Relaxed surfaces of MnNi15Cu4 (P-1)

Miller indices refer to the conventional cell with roughly a = 5.6 Å, b = 5.6 Å, c = 14.1 Å, alpha = 90.0°, beta = 90.0°, gamma = 90.0°. A slab's termination, or an adsorbate's site, needn't be the most stable one. Unless it was free, the lattice is the bulk crystal's, which may come from another functional.

A (001) slab (8 Cu, 2 Mn and 30 Ni atoms, net moment 25.9 μB), relaxed in RPBE:
40
Lattice="5.6688 0 0 -0.011 5.6706 0 0 0 26.765" pbc="T T F"
Mn 1.474 1.444 7.112
Cu 4.756 0.307 7.17
Cu 0.248 3.751 7.177
Cu 2.555 4.738 7.175
Ni 3.719 2.548 7.284
Ni 3.104 0.874 8.981
Ni 5.402 1.971 8.959
Ni 1.958 3.113 8.975
Cu 4.25 4.272 8.989
Ni 0.869 5.416 8.958
Ni 1.414 1.428 10.741
Ni 0.291 3.683 10.75
Ni 4.838 0.3 10.754
Ni 3.675 2.554 10.754
Ni 2.533 4.844 10.753
Ni 3.121 0.857 12.505
Ni 5.387 1.999 12.504
Ni 1.985 3.125 12.505
Ni 4.245 4.264 12.491
Ni 0.84 5.398 12.505
Ni 4.825 0.292 14.26
Ni 1.42 1.426 14.274
Ni 3.68 2.565 14.26
Ni 0.278 3.69 14.261
Ni 2.544 4.833 14.26
Ni 3.132 0.846 16.012
Ni 5.374 2.007 16.015
Ni 1.99 3.136 16.011
Ni 4.251 4.262 16.024
Ni 0.828 5.39 16.011
Ni 4.796 0.274 17.807
Cu 1.415 1.418 17.776
Ni 3.707 2.577 17.79
Ni 0.263 3.719 17.806
Ni 2.561 4.816 17.784
Ni 1.946 3.142 19.481
Cu 3.11 0.952 19.59
Cu 5.417 1.939 19.588
Cu 0.91 5.382 19.595
Mn 4.192 4.246 19.653

A (001) slab with O added as an adsorbate (8 Cu, 2 Mn, 30 Ni and 1 O atoms, net moment 25.7 μB), relaxed in RPBE with the first 30 atoms held:
41
Lattice="5.6688 0 0 -0.011 5.6706 0 0 0 26.765" pbc="T T F"
Cu 4.756 0.307 5.92
Mn 1.474 1.444 5.862
Cu 0.248 3.751 5.927
Cu 2.555 4.738 5.925
Ni 3.719 2.548 6.034
Ni 3.104 0.874 7.731
Ni 5.402 1.971 7.709
Ni 1.958 3.113 7.725
Cu 4.25 4.272 7.739
Ni 0.869 5.416 7.708
Ni 4.838 0.3 9.504
Ni 1.414 1.428 9.491
Ni 3.675 2.554 9.504
Ni 0.291 3.683 9.5
Ni 2.533 4.844 9.503
Ni 4.245 4.264 11.241
Ni 3.121 0.857 11.255
Ni 5.387 1.999 11.254
Ni 1.985 3.125 11.255
Ni 0.84 5.398 11.255
Ni 4.825 0.292 13.01
Ni 1.42 1.426 13.024
Ni 3.68 2.565 13.01
Ni 0.278 3.69 13.011
Ni 2.544 4.833 13.01
Ni 3.132 0.846 14.762
Ni 5.374 2.007 14.765
Ni 1.99 3.136 14.761
Ni 4.251 4.262 14.774
Ni 0.828 5.39 14.761
Cu 1.411 1.417 16.545
Ni 0.273 3.714 16.457
Ni 4.8 0.278 16.566
Ni 3.686 2.595 16.563
Ni 2.573 4.803 16.555
Cu 3.105 0.926 18.315
Ni 1.902 3.159 18.329
Cu 5.387 1.89 18.38
Mn 4.263 4.216 18.442
Cu 0.916 5.412 18.372
O 0.26 3.646 19.281

A (001) slab with O added as an adsorbate (8 Cu, 2 Mn, 30 Ni and 1 O atoms, net moment 25.2 μB), relaxed in RPBE with the first 30 atoms held:
41
Lattice="5.6688 0 0 -0.011 5.6706 0 0 0 26.765" pbc="T T F"
Cu 4.756 0.307 5.92
Mn 1.474 1.444 5.862
Cu 0.248 3.751 5.927
Cu 2.555 4.738 5.925
Ni 3.719 2.548 6.034
Ni 3.104 0.874 7.731
Ni 5.402 1.971 7.709
Ni 1.958 3.113 7.725
Cu 4.25 4.272 7.739
Ni 0.869 5.416 7.708
Ni 4.838 0.3 9.504
Ni 1.414 1.428 9.491
Ni 3.675 2.554 9.504
Ni 0.291 3.683 9.5
Ni 2.533 4.844 9.503
Ni 4.245 4.264 11.241
Ni 3.121 0.857 11.255
Ni 5.387 1.999 11.254
Ni 1.985 3.125 11.255
Ni 0.84 5.398 11.255
Ni 4.825 0.292 13.01
Ni 1.42 1.426 13.024
Ni 3.68 2.565 13.01
Ni 0.278 3.69 13.011
Ni 2.544 4.833 13.01
Ni 3.132 0.846 14.762
Ni 5.374 2.007 14.765
Ni 1.99 3.136 14.761
Ni 4.251 4.262 14.774
Ni 0.828 5.39 14.761
Cu 1.414 1.426 16.545
Ni 3.704 2.57 16.457
Ni 4.798 0.26 16.559
Ni 0.273 3.705 16.568
Ni 2.567 4.823 16.555
Ni 1.948 3.144 18.316
Cu 0.88 5.376 18.321
Cu 3.122 0.912 18.384
Cu 5.426 1.926 18.356
Mn 4.211 4.215 18.43
O 3.492 2.73 19.341

A (001) slab with CO added as an adsorbate (1 C, 8 Cu, 2 Mn, 30 Ni and 1 O atoms, net moment 25.4 μB), relaxed in RPBE with the first 30 atoms held:
42
Lattice="5.6688 0 0 -0.011 5.6706 0 0 0 26.765" pbc="T T F"
Cu 4.756 0.307 5.92
Mn 1.474 1.444 5.862
Cu 0.248 3.751 5.927
Cu 2.555 4.738 5.925
Ni 3.719 2.548 6.034
Ni 3.104 0.874 7.731
Ni 5.402 1.971 7.709
Ni 1.958 3.113 7.725
Cu 4.25 4.272 7.739
Ni 0.869 5.416 7.708
Ni 4.838 0.3 9.504
Ni 1.414 1.428 9.491
Ni 3.675 2.554 9.504
Ni 0.291 3.683 9.5
Ni 2.533 4.844 9.503
Ni 4.245 4.264 11.241
Ni 3.121 0.857 11.255
Ni 5.387 1.999 11.254
Ni 1.985 3.125 11.255
Ni 0.84 5.398 11.255
Ni 4.825 0.292 13.01
Ni 1.42 1.426 13.024
Ni 3.68 2.565 13.01
Ni 0.278 3.69 13.011
Ni 2.544 4.833 13.01
Ni 3.132 0.846 14.762
Ni 5.374 2.007 14.765
Ni 1.99 3.136 14.761
Ni 4.251 4.262 14.774
Ni 0.828 5.39 14.761
Cu 1.427 1.434 16.521
Ni 3.703 2.587 16.519
Ni 2.553 4.792 16.538
Ni 4.798 0.262 16.554
Ni 0.283 3.701 16.551
Cu 3.11 0.934 18.313
Cu 5.409 1.926 18.308
Cu 0.896 5.388 18.315
Ni 1.925 3.139 18.415
Mn 4.211 4.24 18.377
C 2.066 2.988 20.156
O 2.137 2.912 21.315
